Relaxed structures: Pnma TiB(001) on Fm-3m Cu(110)

5 cells of TiB(001) on 10 of Cu(110), with [120] along [3-32]; the film is strained by +0.1% and −3.2% in the plane and +0.9% along its normal. The learned potential PET-MAD placed the film on the substrate, for up to three pairs of terminations. DFT then relaxed up to 6 Å on each side of the interface, with the rest of the substrate held and the rest of the film rigid, and the same atoms of each slab alone.

The interface (60 B, 100 Cu and 60 Ti atoms), relaxed in r2SCAN+rVV10:
220
Lattice="-7.5718 3.5694 0 -2.5239 -10.7081 0 0 0 38.4" pbc="T T F"
Cu -3.782 -8.925 6.501
Cu -8.83 -5.356 6.501
Cu -6.306 -5.356 6.501
Cu -3.782 -5.356 6.501
Cu -8.83 -1.787 6.501
Cu -6.306 -1.787 6.501
Cu -3.782 -1.787 6.501
Cu -1.258 -1.787 6.501
Cu -6.306 1.783 6.501
Cu -3.782 1.783 6.501
Cu -7.568 -7.141 7.636
Cu -5.044 -7.141 7.636
Cu -2.52 -7.141 7.636
Cu -7.568 -3.571 7.636
Cu -5.044 -3.571 7.636
Cu -2.52 -3.571 7.636
Cu -7.568 -0.002 7.636
Cu -5.044 -0.002 7.636
Cu -2.52 -0.002 7.636
Cu -7.568 3.568 7.636
Cu -6.305 -8.923 8.933
Cu -3.781 -8.923 8.933
Cu -8.829 -5.354 8.933
Cu -6.305 -5.354 8.933
Cu -3.781 -5.354 8.933
Cu -8.829 -1.784 8.933
Cu -6.305 -1.785 8.933
Cu -3.781 -1.784 8.933
Cu -1.257 -1.784 8.933
Cu -6.305 1.785 8.933
Cu -7.57 -7.139 10.168
Cu -5.046 -7.139 10.168
Cu -2.523 -7.139 10.168
Cu -7.57 -3.57 10.168
Cu -5.046 -3.57 10.168
Cu -2.523 -3.57 10.168
Cu -7.57 0 10.168
Cu -5.046 0 10.168
Cu -2.523 0 10.168
Cu -7.57 3.569 10.168
Cu -3.786 -8.924 11.407
Cu -8.834 -5.354 11.407
Cu -6.31 -5.354 11.407
Cu -3.786 -5.354 11.407
Cu -1.262 -5.354 11.407
Cu -6.31 -1.785 11.407
Cu -3.786 -1.785 11.407
Cu -1.262 -1.785 11.407
Cu -6.31 1.785 11.407
Cu -3.786 1.785 11.407
Cu -2.524 -10.68 12.619
Cu -2.516 -3.609 12.637
Cu -7.571 -0.025 12.588
Cu -7.579 -7.101 12.677
Cu -5.066 -7.128 12.655
Cu -2.518 -7.134 12.661
Cu -7.565 -3.575 12.714
Cu -5.062 -3.597 12.693
Cu -5.069 0.004 12.665
Cu -2.525 0.019 12.651
Cu -3.8 -1.795 13.798
Cu -6.296 -8.913 13.919
Cu -3.778 -8.885 13.943
Cu -3.837 -5.382 13.918
Cu -1.282 -1.789 13.883
Cu -6.312 1.821 13.874
Cu -8.813 -5.281 14.024
Cu -6.358 -5.336 14.035
Cu -6.298 -1.858 14.006
Cu -8.797 -1.837 13.987
Cu -7.534 0.036 14.928
Cu -10.077 -7.094 15.016
Cu -2.616 -3.666 15.071
Cu -7.626 -7.206 15.172
Cu -5.039 -7.16 15.151
Cu -2.534 -7.075 15.155
Cu -2.43 0.011 15.151
Cu -5.042 0.117 15.153
Cu -5.157 -3.677 15.336
Cu -7.672 -3.572 15.642
Cu -3.801 -1.777 16.089
Cu -5.912 -8.957 16.447
Cu -1.41 -1.947 16.371
Cu -6.194 -1.745 16.52
Cu -6.413 -5.742 16.622
Cu -4.054 -5.453 16.55
Cu -3.519 -8.682 16.663
Cu -8.63 -1.014 16.685
Cu -6.68 0.717 17.017
Cu -8.724 -5.334 17.284
Cu -7.605 3.292 17.252
Cu -7.822 -8.029 17.442
Cu -2.2 -6.531 17.438
Cu -3.218 -3.444 17.505
Cu -4.453 -0.166 17.524
Cu -5.089 -7.223 18.351
B -7.191 -6.327 18.534
Cu -6.108 -4.204 18.516
B -2.713 -1.421 18.498
B -1.673 -4.281 18.648
B -8.193 -3.543 18.588
Cu -1.673 0.698 18.637
B -3.698 1.517 18.557
Cu -0.624 -2.176 18.731
Cu -7.154 -1.434 18.695
B -7.027 -7.889 19.417
B -1.508 -5.831 19.425
B -8.032 -5.07 19.402
B -2.532 -2.951 19.435
Ti -4.678 -2.125 19.445
B -3.526 -0.072 19.387
Ti -2.649 -7.91 19.493
Ti -9.188 -7.109 19.54
Ti -3.664 -5.064 19.464
Ti -5.69 0.782 19.527
Ti -5.392 -8.887 20.648
Ti -6.365 -6.047 20.612
Ti -7.401 -3.2 20.658
Ti -1.886 -1.051 20.657
Ti -8.437 -0.349 20.701
B -3.258 -9.71 20.828
B -4.239 -6.859 20.82
B -5.252 -3.988 20.781
B -6.284 -1.126 20.794
B -7.308 1.724 20.829
B -5.439 -2.44 21.639
B -3.425 -8.161 21.675
B -4.427 -5.301 21.651
B -6.463 0.415 21.68
B -7.482 3.265 21.686
Ti -2.283 -6.109 21.766
Ti -8.839 -5.382 21.762
Ti -3.304 -3.24 21.76
Ti -4.312 -0.374 21.754
Ti -5.317 2.487 21.766
Ti -5.084 -7.173 22.945
Ti -6.089 -4.32 22.933
Ti -7.102 -1.466 22.947
Ti -0.551 -2.176 22.959
Ti -1.559 0.68 22.955
B -7.21 -6.368 23.053
B -1.667 -4.232 23.056
B -8.22 -3.519 23.055
B -2.679 -1.372 23.051
B -3.684 1.486 23.051
B -7.053 -7.923 23.955
B -1.502 -5.786 23.956
B -8.058 -5.07 23.953
B -2.517 -2.931 23.954
B -3.525 -0.073 23.952
Ti -2.623 -7.841 24.062
Ti -9.186 -7.123 24.06
Ti -3.636 -4.985 24.058
Ti -4.647 -2.127 24.055
Ti -5.654 0.729 24.058
Ti -5.4 -8.909 25.224
Ti -6.409 -6.054 25.224
Ti -7.419 -3.198 25.224
Ti -1.866 -1.057 25.224
Ti -8.428 -0.343 25.224
B -3.265 -9.71 25.34
B -4.274 -6.854 25.34
B -5.284 -3.999 25.34
B -6.293 -1.143 25.34
B -7.303 1.712 25.34
B -3.432 -8.156 26.242
B -4.442 -5.301 26.242
B -5.451 -2.445 26.242
B -6.461 0.41 26.242
B -7.471 3.266 26.242
Ti -2.309 -6.103 26.36
Ti -8.871 -5.389 26.36
Ti -3.318 -3.247 26.36
Ti -4.328 -0.392 26.36
Ti -5.338 2.464 26.36
Ti -5.067 -7.165 27.509
Ti -6.077 -4.309 27.509
Ti -0.524 -2.168 27.509
Ti -7.086 -1.454 27.509
Ti -1.534 0.688 27.509
B -7.21 -6.368 27.609
B -1.657 -4.227 27.609
B -8.219 -3.513 27.609
B -2.667 -1.371 27.609
B -3.676 1.484 27.609
B -7.041 -7.922 28.501
B -1.488 -5.781 28.501
B -8.05 -5.067 28.501
B -2.498 -2.925 28.501
B -3.507 -0.07 28.501
Ti -2.599 -7.829 28.673
Ti -9.161 -7.115 28.673
Ti -3.608 -4.973 28.673
Ti -4.618 -2.118 28.673
Ti -5.627 0.738 28.673
Ti -5.411 -8.909 29.794
Ti -6.42 -6.053 29.794
Ti -7.43 -3.198 29.794
Ti -1.877 -1.056 29.794
Ti -8.44 -0.342 29.794
B -3.241 -9.697 29.907
B -4.25 -6.841 29.907
B -5.26 -3.986 29.907
B -6.269 -1.131 29.907
B -7.279 1.725 29.907
B -3.449 -8.158 30.834
B -4.458 -5.302 30.834
B -5.468 -2.446 30.834
B -6.478 0.409 30.834
B -7.487 3.264 30.834
Ti -2.296 -6.114 30.954
Ti -8.858 -5.4 30.954
Ti -3.306 -3.259 30.954
Ti -4.315 -0.403 30.954
Ti -5.325 2.453 30.954
Ti -5.143 -7.165 31.962
Ti -6.153 -4.31 31.962
Ti -0.6 -2.168 31.962
Ti -7.163 -1.454 31.962
Ti -1.61 0.687 31.962

The strained slab of Pnma TiB(001) alone (60 B and 60 Ti atoms), relaxed in r2SCAN+rVV10:
120
Lattice="-7.5718 3.5694 0 -2.5239 -10.7081 0 0 0 26.88" pbc="T T F"
B -7.48 -6.48 6.908
B -1.928 -4.338 6.908
B -8.49 -3.624 6.908
B -2.937 -1.483 6.908
B -3.947 1.373 6.908
B -7.175 -7.98 7.339
B -1.622 -5.838 7.339
B -8.184 -5.124 7.339
B -2.632 -2.983 7.339
B -3.641 -0.127 7.339
Ti -2.84 -7.92 7.575
Ti -9.402 -7.206 7.575
Ti -3.85 -5.064 7.575
Ti -4.859 -2.209 7.575
Ti -5.869 0.647 7.575
Ti -5.337 -8.877 8.709
Ti -6.346 -6.022 8.709
Ti -7.356 -3.166 8.709
Ti -1.803 -1.025 8.709
Ti -8.366 -0.311 8.709
B -3.262 -9.703 8.943
B -4.271 -6.847 8.943
B -5.281 -3.992 8.943
B -6.291 -1.136 8.943
B -7.3 1.719 8.943
B -3.414 -8.147 9.777
Ti -2.276 -6.086 9.783
Ti -8.838 -5.373 9.783
B -4.424 -5.292 9.777
Ti -3.286 -3.231 9.783
B -5.433 -2.436 9.777
Ti -4.295 -0.375 9.783
B -6.443 0.419 9.777
Ti -5.305 2.48 9.783
B -7.453 3.275 9.777
Ti -5.098 -7.177 11.033
Ti -6.107 -4.322 11.033
Ti -0.555 -2.18 11.033
Ti -7.117 -1.466 11.033
Ti -1.564 0.675 11.033
B -7.226 -6.37 11.098
B -1.673 -4.228 11.098
B -8.235 -3.514 11.098
B -2.683 -1.373 11.098
B -3.692 1.483 11.098
B -7.066 -7.928 12.001
B -1.514 -5.787 12.001
B -8.076 -5.073 12.001
B -2.523 -2.931 12.001
B -3.533 -0.076 12.001
Ti -2.628 -7.837 12.123
Ti -9.19 -7.123 12.123
Ti -3.637 -4.981 12.123
Ti -4.647 -2.126 12.123
Ti -5.657 0.73 12.123
Ti -5.406 -8.909 13.283
Ti -6.416 -6.053 13.283
Ti -7.425 -3.198 13.283
Ti -1.872 -1.056 13.283
Ti -8.435 -0.342 13.283
B -3.271 -9.709 13.399
B -4.281 -6.854 13.399
B -5.29 -3.998 13.399
B -6.3 -1.143 13.399
B -7.309 1.713 13.399
B -3.439 -8.155 14.302
B -4.448 -5.3 14.302
B -5.458 -2.445 14.302
B -6.467 0.411 14.302
B -7.477 3.267 14.302
Ti -2.315 -6.102 14.419
Ti -8.877 -5.388 14.419
Ti -3.325 -3.246 14.419
Ti -4.334 -0.391 14.419
Ti -5.344 2.465 14.419
Ti -5.074 -7.164 15.569
Ti -6.083 -4.309 15.569
Ti -0.53 -2.167 15.569
Ti -7.093 -1.453 15.569
Ti -1.54 0.688 15.569
B -7.216 -6.368 15.668
B -1.663 -4.226 15.668
B -8.226 -3.512 15.668
B -2.673 -1.37 15.668
B -3.682 1.485 15.668
B -7.047 -7.922 16.56
B -1.494 -5.78 16.56
B -8.057 -5.066 16.56
B -2.504 -2.925 16.56
B -3.514 -0.069 16.56
Ti -2.605 -7.828 16.732
Ti -9.167 -7.114 16.732
Ti -3.615 -4.972 16.732
Ti -4.624 -2.117 16.732
Ti -5.634 0.739 16.732
Ti -5.417 -8.908 17.854
Ti -6.427 -6.052 17.854
Ti -7.436 -3.197 17.854
Ti -1.884 -1.055 17.854
Ti -8.446 -0.341 17.854
B -3.247 -9.696 17.966
B -4.256 -6.841 17.966
B -5.266 -3.985 17.966
B -6.276 -1.13 17.966
B -7.285 1.726 17.966
B -3.455 -8.157 18.893
B -4.465 -5.301 18.893
B -5.474 -2.446 18.893
B -6.484 0.41 18.893
B -7.494 3.265 18.893
Ti -2.302 -6.113 19.014
Ti -8.865 -5.399 19.014
Ti -3.312 -3.258 19.014
Ti -4.322 -0.402 19.014
Ti -5.331 2.453 19.014
Ti -5.15 -7.165 20.022
Ti -6.159 -4.309 20.022
Ti -0.607 -2.168 20.022
Ti -7.169 -1.454 20.022
Ti -1.616 0.688 20.022
